Relaxed structures from a DFT study of S on Ru's site at the prismatic ⟨a⟩ edge dislocation in Ru (P63/mmc)

They can include metastable forms and reference structures, such as a clean host or a free molecule. Learned potentials proposed many of the starting structures, and made any amorphous part.

The defect in the dipole's cell (Ru647S), relaxed in PBEsol with the first 420 atoms held:
648
Lattice="36.5623 0 0 1.2785 27.9945 0 0 0 8.4954" pbc="T T T"
Ru 24.765 1.202 0.001
Ru 27.54 1.221 0.001
Ru 21.99 1.262 0.001
Ru 30.333 1.317 0.001
Ru 19.19 1.385 0.001
Ru 33.139 1.44 0.001
Ru 16.396 1.511 0.001
Ru 13.59 1.647 0.001
Ru 35.95 1.571 0.001
Ru 2.203 1.706 0.001
Ru 5.069 1.844 0.001
Ru 10.767 1.772 0.001
Ru 7.897 1.909 0.001
Ru 26.142 3.534 0.001
Ru 20.654 3.629 0.001
Ru 23.401 3.554 0.001
Ru 28.887 3.576 0.001
Ru 17.89 3.741 0.001
Ru 31.65 3.666 0.001
Ru 34.426 3.784 0.001
Ru 0.657 3.914 0.001
Ru 15.121 3.865 0.001
Ru 12.313 3.998 0.001
Ru 3.474 4.056 0.001
Ru 9.509 4.143 0.001
Ru 6.395 4.243 0.001
Ru 22.066 5.915 0.001
Ru 24.777 5.869 0.001
Ru 30.207 5.932 0.001
Ru 19.352 6 0.001
Ru 32.933 6.026 0.001
Ru 16.627 6.112 0.001
Ru 35.669 6.143 0.001
Ru 13.882 6.231 0.001
Ru 1.887 6.271 0.001
Ru 4.671 6.44 0
Ru 8.126 6.424 0.002
Ru 11.076 6.373 0.001
Ru 18.115 8.397 0.001
Ru 15.479 8.521 0.001
Ru 36.764 8.554 0.001
Ru 2.775 8.739 0.001
Ru 12.884 8.674 0.001
Ru 5.314 8.927 0
Ru 10.343 8.872 0.001
Ru 7.816 8.973 0
Ru 16.89 10.828 0.001
Ru 1.378 11.002 0.001
Ru 14.286 10.968 0.001
Ru 11.699 11.111 0
Ru 3.963 11.15 0
Ru 9.12 11.232 0
Ru 6.54 11.268 0
Ru 15.657 13.281 0.001
Ru 2.6 13.446 0.001
Ru 13.059 13.422 0.001
Ru 10.453 13.534 0
Ru 5.211 13.555 0
Ru 7.834 13.588 0
Ru 14.404 15.726 0.001
Ru 3.868 15.844 0.001
Ru 11.784 15.834 0.001
Ru 6.508 15.903 0
Ru 9.151 15.898 0
Ru 15.769 18.034 0.001
Ru 2.503 18.141 0.001
Ru 13.133 18.141 0.001
Ru 5.159 18.216 0.001
Ru 7.822 18.243 0
Ru 10.483 18.217 0.001
Ru 17.189 20.329 0.001
Ru 1.092 20.422 0.001
Ru 14.523 20.439 0.001
Ru 3.776 20.514 0.001
Ru 11.845 20.524 0.001
Ru 6.469 20.566 0.001
Ru 9.158 20.57 0.001
Ru 15.982 22.708 0.001
Ru 36.162 22.677 0.001
Ru 2.343 22.786 0.001
Ru 13.249 22.813 0.001
Ru 5.077 22.868 0.001
Ru 7.804 22.904 0.001
Ru 10.526 22.884 0.001
Ru 20.261 24.809 0.001
Ru 17.467 24.945 0.001
Ru 34.643 24.894 0.001
Ru 37.432 25.022 0.001
Ru 3.651 25.136 0.001
Ru 14.694 25.067 0.001
Ru 6.417 25.216 0.001
Ru 9.171 25.229 0.001
Ru 11.925 25.176 0.001
Ru 24.633 26.893 0.001
Ru 21.782 27.03 0.001
Ru 30.282 26.962 0.001
Ru 33.114 27.098 0.001
Ru 18.981 27.157 0.001
Ru 35.924 27.229 0.001
Ru 16.175 27.292 0.001
Ru 2.173 27.36 0.001
Ru 13.38 27.418 0.001
Ru 4.981 27.483 0.001
Ru 10.567 27.534 0.001
Ru 7.786 27.562 0.001
Ru 26.152 0.435 2.125
Ru 23.372 0.461 2.125
Ru 28.958 0.516 2.125
Ru 20.559 0.578 2.125
Ru 31.766 0.639 2.125
Ru 17.763 0.703 2.125
Ru 14.957 0.839 2.125
Ru 34.579 0.771 2.125
Ru 0.827 0.902 2.125
Ru 3.659 1.037 2.125
Ru 12.157 0.965 2.125
Ru 6.496 1.134 2.125
Ru 9.307 1.102 2.125
Ru 22.014 2.82 2.125
Ru 24.768 2.768 2.125
Ru 27.522 2.782 2.125
Ru 19.245 2.928 2.125
Ru 30.288 2.863 2.125
Ru 16.472 3.05 2.125
Ru 33.07 2.978 2.125
Ru 35.86 3.106 2.125
Ru 2.108 3.243 2.125
Ru 13.678 3.187 2.125
Ru 10.872 3.315 2.124
Ru 4.968 3.399 2.125
Ru 7.934 3.515 2.124
Ru 23.413 5.112 2.125
Ru 26.134 5.093 2.125
Ru 28.861 5.13 2.125
Ru 20.689 5.183 2.125
Ru 31.595 5.213 2.125
Ru 17.957 5.288 2.125
Ru 34.339 5.323 2.125
Ru 0.541 5.446 2.125
Ru 15.217 5.404 2.125
Ru 12.43 5.527 2.125
Ru 3.346 5.568 2.125
Ru 6.318 5.638 2.125
Ru 9.603 5.611 2.124
Ru 19.414 7.556 2.125
Ru 16.748 7.666 2.125
Ru 35.508 7.695 2.125
Ru 1.57 7.84 2.125
Ru 14.112 7.795 2.125
Ru 4.108 8.04 2.125
Ru 6.596 8.019 2.122
Ru 11.534 7.96 2.124
Ru 9.025 8.075 2.125
Ru 18.169 9.961 2.125
Ru 15.552 10.085 2.125
Ru 36.681 10.11 2.125
Ru 12.957 10.219 2.124
Ru 2.706 10.267 2.124
Ru 5.28 10.43 2.124
Ru 10.38 10.374 2.124
Ru 7.823 10.495 2.124
Ru 16.926 12.399 2.125
Ru 14.328 12.541 2.125
Ru 1.331 12.571 2.125
Ru 3.927 12.704 2.124
Ru 11.735 12.678 2.124
Ru 6.529 12.803 2.124
Ru 9.135 12.777 2.124
Ru 15.679 14.852 2.125
Ru 2.579 14.997 2.124
Ru 13.073 14.981 2.124
Ru 5.198 15.096 2.124
Ru 7.83 15.126 2.124
Ru 10.457 15.081 2.124
Ru 14.427 17.294 2.125
Ru 3.847 17.399 2.124
Ru 11.796 17.395 2.124
Ru 6.497 17.454 2.124
Ru 9.149 17.451 2.124
Ru 15.822 19.598 2.125
Ru 2.46 19.695 2.125
Ru 13.163 19.7 2.124
Ru 5.136 19.769 2.124
Ru 7.815 19.795 2.124
Ru 10.493 19.772 2.124
Ru 17.312 21.883 2.125
Ru 1.005 21.973 2.125
Ru 14.585 21.995 2.125
Ru 3.73 22.066 2.125
Ru 6.45 22.121 2.124
Ru 9.16 22.127 2.124
Ru 11.872 22.081 2.124
Ru 18.818 24.131 2.125
Ru 36.076 24.216 2.125
Ru 2.289 24.333 2.125
Ru 16.049 24.255 2.125
Ru 5.052 24.422 2.124
Ru 10.537 24.442 2.125
Ru 13.284 24.367 2.125
Ru 7.796 24.463 2.124
Ru 20.35 26.348 2.125
Ru 31.738 26.294 2.125
Ru 34.553 26.429 2.125
Ru 17.544 26.485 2.125
Ru 14.748 26.611 2.125
Ru 37.363 26.559 2.125
Ru 3.606 26.682 2.125
Ru 11.949 26.733 2.125
Ru 6.4 26.777 2.125
Ru 9.174 26.795 2.124
Ru 24.765 1.202 4.249
Ru 27.54 1.221 4.249
Ru 21.99 1.262 4.249
Ru 30.333 1.317 4.249
Ru 19.19 1.385 4.249
Ru 33.139 1.44 4.249
Ru 16.396 1.511 4.249
Ru 13.59 1.647 4.249
Ru 35.95 1.571 4.249
Ru 2.203 1.706 4.249
Ru 5.069 1.844 4.248
Ru 10.767 1.772 4.249
Ru 7.897 1.909 4.248
Ru 26.142 3.534 4.249
Ru 20.654 3.629 4.249
Ru 23.401 3.554 4.249
Ru 28.887 3.576 4.249
Ru 17.89 3.741 4.249
Ru 31.65 3.666 4.249
Ru 34.426 3.784 4.249
Ru 0.657 3.914 4.249
Ru 15.121 3.864 4.249
Ru 12.313 3.998 4.249
Ru 3.474 4.056 4.248
Ru 9.509 4.143 4.249
Ru 6.395 4.243 4.249
Ru 22.066 5.915 4.249
Ru 24.777 5.869 4.249
Ru 30.207 5.932 4.249
Ru 19.352 6 4.249
Ru 32.933 6.026 4.249
Ru 16.627 6.112 4.249
Ru 35.669 6.143 4.249
Ru 13.882 6.231 4.248
Ru 1.887 6.271 4.248
Ru 4.671 6.439 4.248
Ru 8.126 6.424 4.25
Ru 11.076 6.373 4.249
Ru 18.115 8.397 4.249
Ru 15.479 8.521 4.249
Ru 36.764 8.554 4.249
Ru 2.775 8.739 4.248
Ru 12.884 8.674 4.248
Ru 5.314 8.927 4.248
Ru 10.343 8.872 4.249
Ru 7.816 8.973 4.247
Ru 16.89 10.828 4.249
Ru 1.378 11.002 4.248
Ru 14.286 10.968 4.249
Ru 11.699 11.111 4.248
Ru 3.963 11.15 4.248
Ru 9.12 11.232 4.248
Ru 6.54 11.268 4.248
Ru 15.657 13.281 4.249
Ru 2.6 13.446 4.248
Ru 13.059 13.422 4.248
Ru 10.453 13.534 4.248
Ru 5.211 13.555 4.248
Ru 7.834 13.588 4.248
Ru 14.404 15.726 4.248
Ru 3.868 15.844 4.248
Ru 11.784 15.834 4.248
Ru 6.508 15.903 4.248
Ru 9.151 15.898 4.248
Ru 15.769 18.034 4.249
Ru 2.503 18.141 4.248
Ru 13.133 18.141 4.248
Ru 5.159 18.216 4.248
Ru 7.822 18.243 4.248
Ru 10.483 18.217 4.248
Ru 17.189 20.329 4.249
Ru 1.092 20.422 4.249
Ru 14.523 20.439 4.248
Ru 3.776 20.514 4.248
Ru 11.845 20.524 4.248
Ru 6.469 20.566 4.248
Ru 9.158 20.57 4.248
Ru 15.982 22.708 4.249
Ru 36.162 22.677 4.249
Ru 2.343 22.786 4.249
Ru 13.249 22.813 4.248
Ru 5.077 22.868 4.248
Ru 7.804 22.904 4.248
Ru 10.526 22.884 4.248
Ru 20.261 24.809 4.249
Ru 17.467 24.945 4.249
Ru 34.643 24.894 4.249
Ru 37.432 25.022 4.249
Ru 3.651 25.136 4.249
Ru 14.694 25.067 4.249
Ru 6.417 25.216 4.248
Ru 9.171 25.229 4.248
Ru 11.925 25.176 4.248
Ru 24.633 26.893 4.249
Ru 21.782 27.03 4.249
Ru 30.282 26.962 4.249
Ru 33.114 27.098 4.249
Ru 18.981 27.157 4.249
Ru 35.924 27.229 4.249
Ru 16.175 27.292 4.249
Ru 2.173 27.36 4.249
Ru 13.38 27.418 4.249
Ru 4.981 27.483 4.249
Ru 10.567 27.534 4.248
Ru 7.786 27.562 4.248
Ru 26.152 0.435 6.373
Ru 23.372 0.461 6.373
Ru 28.958 0.516 6.373
Ru 20.559 0.578 6.373
Ru 31.766 0.639 6.373
Ru 17.763 0.703 6.373
Ru 14.957 0.839 6.372
Ru 34.579 0.771 6.373
Ru 0.827 0.902 6.372
Ru 3.659 1.037 6.372
Ru 12.157 0.965 6.373
Ru 6.496 1.134 6.372
Ru 9.307 1.102 6.372
Ru 22.014 2.82 6.373
Ru 24.768 2.768 6.373
Ru 27.522 2.782 6.373
Ru 19.245 2.928 6.373
Ru 30.288 2.863 6.373
Ru 16.472 3.05 6.373
Ru 33.07 2.978 6.373
Ru 35.86 3.106 6.372
Ru 2.108 3.243 6.372
Ru 13.678 3.187 6.373
Ru 10.872 3.315 6.372
Ru 4.968 3.399 6.372
Ru 7.934 3.515 6.372
Ru 23.413 5.112 6.373
Ru 26.134 5.093 6.373
Ru 28.861 5.13 6.373
Ru 20.689 5.183 6.373
Ru 31.595 5.213 6.373
Ru 17.957 5.288 6.373
Ru 34.339 5.323 6.372
Ru 0.541 5.446 6.372
Ru 15.217 5.404 6.373
Ru 12.43 5.527 6.373
Ru 3.346 5.568 6.373
Ru 6.318 5.638 6.373
Ru 9.602 5.611 6.372
Ru 19.414 7.556 6.373
Ru 16.748 7.666 6.373
Ru 35.508 7.695 6.373
Ru 1.57 7.84 6.373
Ru 14.112 7.795 6.372
Ru 4.108 8.04 6.372
Ru 6.596 8.019 6.37
Ru 11.534 7.96 6.372
Ru 9.025 8.075 6.372
Ru 18.169 9.961 6.373
Ru 15.552 10.085 6.372
Ru 36.681 10.11 6.372
Ru 12.957 10.219 6.372
Ru 2.706 10.267 6.372
Ru 5.28 10.43 6.371
Ru 10.38 10.374 6.372
Ru 7.823 10.495 6.371
Ru 16.926 12.399 6.372
Ru 14.328 12.541 6.372
Ru 1.331 12.571 6.372
Ru 3.927 12.704 6.372
Ru 11.735 12.678 6.372
Ru 6.529 12.803 6.371
Ru 9.135 12.777 6.371
Ru 15.679 14.852 6.372
Ru 2.579 14.997 6.372
Ru 13.073 14.981 6.372
Ru 5.198 15.096 6.371
Ru 7.83 15.126 6.372
Ru 10.457 15.081 6.371
Ru 14.427 17.294 6.372
Ru 3.847 17.399 6.372
Ru 11.796 17.395 6.372
Ru 6.497 17.454 6.372
Ru 9.149 17.451 6.372
Ru 15.822 19.598 6.372
Ru 2.46 19.695 6.372
Ru 13.163 19.7 6.372
Ru 5.136 19.769 6.372
Ru 7.815 19.795 6.372
Ru 10.493 19.772 6.372
Ru 17.312 21.883 6.372
Ru 1.005 21.973 6.372
Ru 14.585 21.995 6.372
Ru 3.73 22.066 6.372
Ru 6.45 22.121 6.372
Ru 9.16 22.127 6.372
Ru 11.872 22.081 6.372
Ru 18.818 24.131 6.372
Ru 36.076 24.216 6.373
Ru 2.289 24.333 6.372
Ru 16.049 24.255 6.372
Ru 5.052 24.422 6.372
Ru 10.537 24.442 6.372
Ru 13.284 24.367 6.372
Ru 7.796 24.463 6.372
Ru 20.35 26.348 6.372
Ru 31.738 26.294 6.373
Ru 34.553 26.429 6.373
Ru 17.544 26.485 6.372
Ru 14.748 26.611 6.372
Ru 37.363 26.559 6.372
Ru 3.606 26.682 6.372
Ru 11.949 26.733 6.372
Ru 6.4 26.777 6.372
Ru 9.174 26.795 6.372
Ru 27.488 5.875 0.001
Ru 23.443 8.224 0.001
Ru 26.122 8.198 0.001
Ru 28.802 8.225 0.001
Ru 20.774 8.296 0.002
Ru 31.478 8.303 0.002
Ru 34.138 8.416 0.002
Ru 24.785 10.539 0.001
Ru 27.44 10.539 0
Ru 22.142 10.603 0.001
Ru 30.091 10.592 0.001
Ru 19.509 10.704 0.002
Ru 32.726 10.705 0.001
Ru 35.343 10.842 0.001
Ru 23.481 12.918 0.001
Ru 28.741 12.888 0
Ru 20.865 13.019 0.002
Ru 31.356 13.002 0.002
Ru 18.258 13.146 0.002
Ru 33.964 13.141 0.002
Ru 36.562 13.297 0.001
Ru 22.208 15.319 0.001
Ru 32.601 15.426 0.001
Ru 19.614 15.457 0.001
Ru 17.013 15.597 0.001
Ru 35.197 15.59 0.001
Ru 1.244 15.732 0.001
Ru 23.575 17.629 0.005
Ru 31.22 17.731 0.006
Ru 20.995 17.775 0.005
Ru 18.393 17.91 0.003
Ru 33.807 17.885 0.005
Ru 36.425 18.023 0.002
Ru 24.926 19.919 0.037
Ru 29.833 19.963 0.018
Ru 19.831 20.199 0.003
Ru 34.991 20.302 0.002
Ru 24.321 22.386 0.004
Ru 27.601 22.365 0.024
Ru 30.595 22.432 0.001
Ru 21.504 22.469 0
Ru 18.721 22.59 0.001
Ru 33.398 22.553 0
Ru 28.968 24.594 0.001
Ru 23.063 24.685 0
Ru 31.83 24.756 0
Ru 27.443 26.862 0.001
Ru 24.779 7.425 2.125
Ru 27.469 7.428 2.125
Ru 22.091 7.47 2.125
Ru 30.162 7.482 2.125
Ru 32.848 7.574 2.125
Ru 26.113 9.748 2.126
Ru 23.453 9.78 2.125
Ru 28.78 9.774 2.126
Ru 20.804 9.856 2.125
Ru 31.433 9.858 2.126
Ru 34.069 9.974 2.125
Ru 24.786 12.087 2.126
Ru 27.429 12.083 2.125
Ru 30.068 12.142 2.126
Ru 22.155 12.166 2.125
Ru 19.535 12.272 2.125
Ru 32.689 12.269 2.125
Ru 35.297 12.41 2.125
Ru 26.071 14.358 2.125
Ru 28.756 14.398 2.125
Ru 23.489 14.474 2.125
Ru 20.881 14.58 2.125
Ru 31.331 14.564 2.126
Ru 18.283 14.718 2.125
Ru 33.934 14.705 2.125
Ru 36.532 14.861 2.125
S 27.398 16.341 2.149
Ru 24.898 16.782 2.123
Ru 22.289 16.882 2.125
Ru 29.892 16.866 2.124
Ru 19.668 17.029 2.125
Ru 32.513 16.989 2.125
Ru 17.052 17.167 2.125
Ru 35.143 17.155 2.125
Ru 1.208 17.294 2.125
Ru 23.619 19.129 2.124
Ru 26.204 19.076 2.125
Ru 28.573 19.14 2.123
Ru 21.075 19.331 2.125
Ru 31.153 19.258 2.125
Ru 33.725 19.449 2.125
Ru 18.467 19.473 2.125
Ru 36.358 19.581 2.125
Ru 22.854 21.628 2.124
Ru 25.739 21.567 2.123
Ru 29.293 21.564 2.126
Ru 32.058 21.728 2.125
Ru 20.051 21.763 2.125
Ru 34.832 21.855 2.125
Ru 27.525 23.765 2.125
Ru 24.42 23.873 2.125
Ru 30.468 23.949 2.126
Ru 21.625 23.999 2.125
Ru 33.281 24.085 2.125
Ru 26.043 26.089 2.125
Ru 23.166 26.228 2.125
Ru 28.869 26.153 2.125
Ru 27.488 5.875 4.25
Ru 23.443 8.224 4.249
Ru 26.121 8.198 4.249
Ru 28.802 8.225 4.249
Ru 20.774 8.296 4.249
Ru 31.479 8.303 4.249
Ru 34.138 8.416 4.248
Ru 22.142 10.603 4.249
Ru 19.509 10.704 4.249
Ru 32.726 10.705 4.25
Ru 35.343 10.842 4.248
Ru 23.481 12.918 4.249
Ru 20.865 13.019 4.248
Ru 31.356 13.002 4.249
Ru 18.258 13.146 4.248
Ru 33.964 13.141 4.248
Ru 36.562 13.297 4.248
Ru 22.208 15.319 4.249
Ru 32.601 15.426 4.249
Ru 19.614 15.458 4.249
Ru 17.013 15.597 4.248
Ru 35.197 15.59 4.249
Ru 1.244 15.732 4.248
Ru 23.575 17.628 4.244
Ru 31.22 17.731 4.244
Ru 20.995 17.775 4.245
Ru 18.393 17.909 4.247
Ru 33.808 17.885 4.245
Ru 36.425 18.023 4.247
Ru 24.926 19.919 4.213
Ru 29.834 19.962 4.231
Ru 19.831 20.199 4.247
Ru 34.991 20.302 4.248
Ru 24.321 22.385 4.246
Ru 27.601 22.364 4.227
Ru 30.595 22.432 4.249
Ru 21.504 22.469 4.249
Ru 18.721 22.59 4.249
Ru 28.968 24.595 4.25
Ru 27.443 26.862 4.25
Ru 24.785 10.539 4.25
Ru 27.44 10.539 4.251
Ru 30.091 10.592 4.25
Ru 26.104 12.857 4.253
Ru 28.742 12.887 4.253
Ru 24.809 15.23 4.257
Ru 27.407 15.176 4.264
Ru 30.005 15.301 4.255
Ru 26.144 17.52 4.265
Ru 28.635 17.59 4.265
Ru 22.417 20.042 4.253
Ru 32.367 20.159 4.251
Ru 33.398 22.553 4.25
Ru 25.996 24.485 4.252
Ru 23.063 24.685 4.25
Ru 31.831 24.756 4.25
Ru 27.354 19.996 4.377
Ru 24.778 7.425 6.373
Ru 27.469 7.429 6.373
Ru 22.091 7.471 6.373
Ru 30.162 7.483 6.373
Ru 32.847 7.575 6.373
Ru 23.452 9.779 6.373
Ru 26.114 9.751 6.373
Ru 28.779 9.778 6.373
Ru 20.803 9.855 6.373
Ru 31.434 9.857 6.373
Ru 34.07 9.973 6.373
Ru 24.783 12.092 6.373
Ru 27.43 12.089 6.374
Ru 30.071 12.146 6.373
Ru 22.153 12.164 6.373
Ru 19.534 12.271 6.373
Ru 32.691 12.267 6.373
Ru 35.298 12.409 6.373
Ru 26.097 14.4 6.375
Ru 28.735 14.433 6.375
Ru 23.486 14.462 6.372
Ru 20.88 14.578 6.373
Ru 31.337 14.551 6.373
Ru 18.281 14.716 6.373
Ru 33.935 14.703 6.373
Ru 36.534 14.859 6.373
Ru 27.401 16.721 6.373
Ru 24.824 16.758 6.373
Ru 29.972 16.836 6.373
Ru 22.247 16.887 6.373
Ru 19.659 17.03 6.373
Ru 32.556 16.994 6.373
Ru 17.051 17.168 6.373
Ru 35.151 17.157 6.373
Ru 1.21 17.294 6.372
Ru 26.105 18.999 6.372
Ru 28.65 19.043 6.372
Ru 23.607 19.13 6.372
Ru 21.059 19.319 6.372
Ru 31.166 19.255 6.372
Ru 33.737 19.44 6.373
Ru 18.463 19.474 6.373
Ru 36.362 19.581 6.373
Ru 29.257 21.546 6.374
Ru 22.86 21.627 6.372
Ru 25.783 21.553 6.373
Ru 32.049 21.725 6.373
Ru 20.055 21.762 6.373
Ru 34.83 21.854 6.373
Ru 27.532 23.74 6.373
Ru 24.427 23.854 6.372
Ru 30.462 23.938 6.373
Ru 21.625 23.998 6.372
Ru 33.282 24.085 6.373
Ru 26.042 26.086 6.373
Ru 28.87 26.15 6.373
Ru 23.17 26.226 6.373
Ru 27.353 19.996 8.365
Ru 26.104 12.857 8.494
Ru 24.809 15.23 8.49
Ru 27.407 15.182 8.484
Ru 30.005 15.302 8.491
Ru 26.145 17.521 8.48
Ru 28.633 17.591 8.479
Ru 22.417 20.042 8.492
Ru 32.366 20.159 8.494
Ru 25.995 24.486 8.494
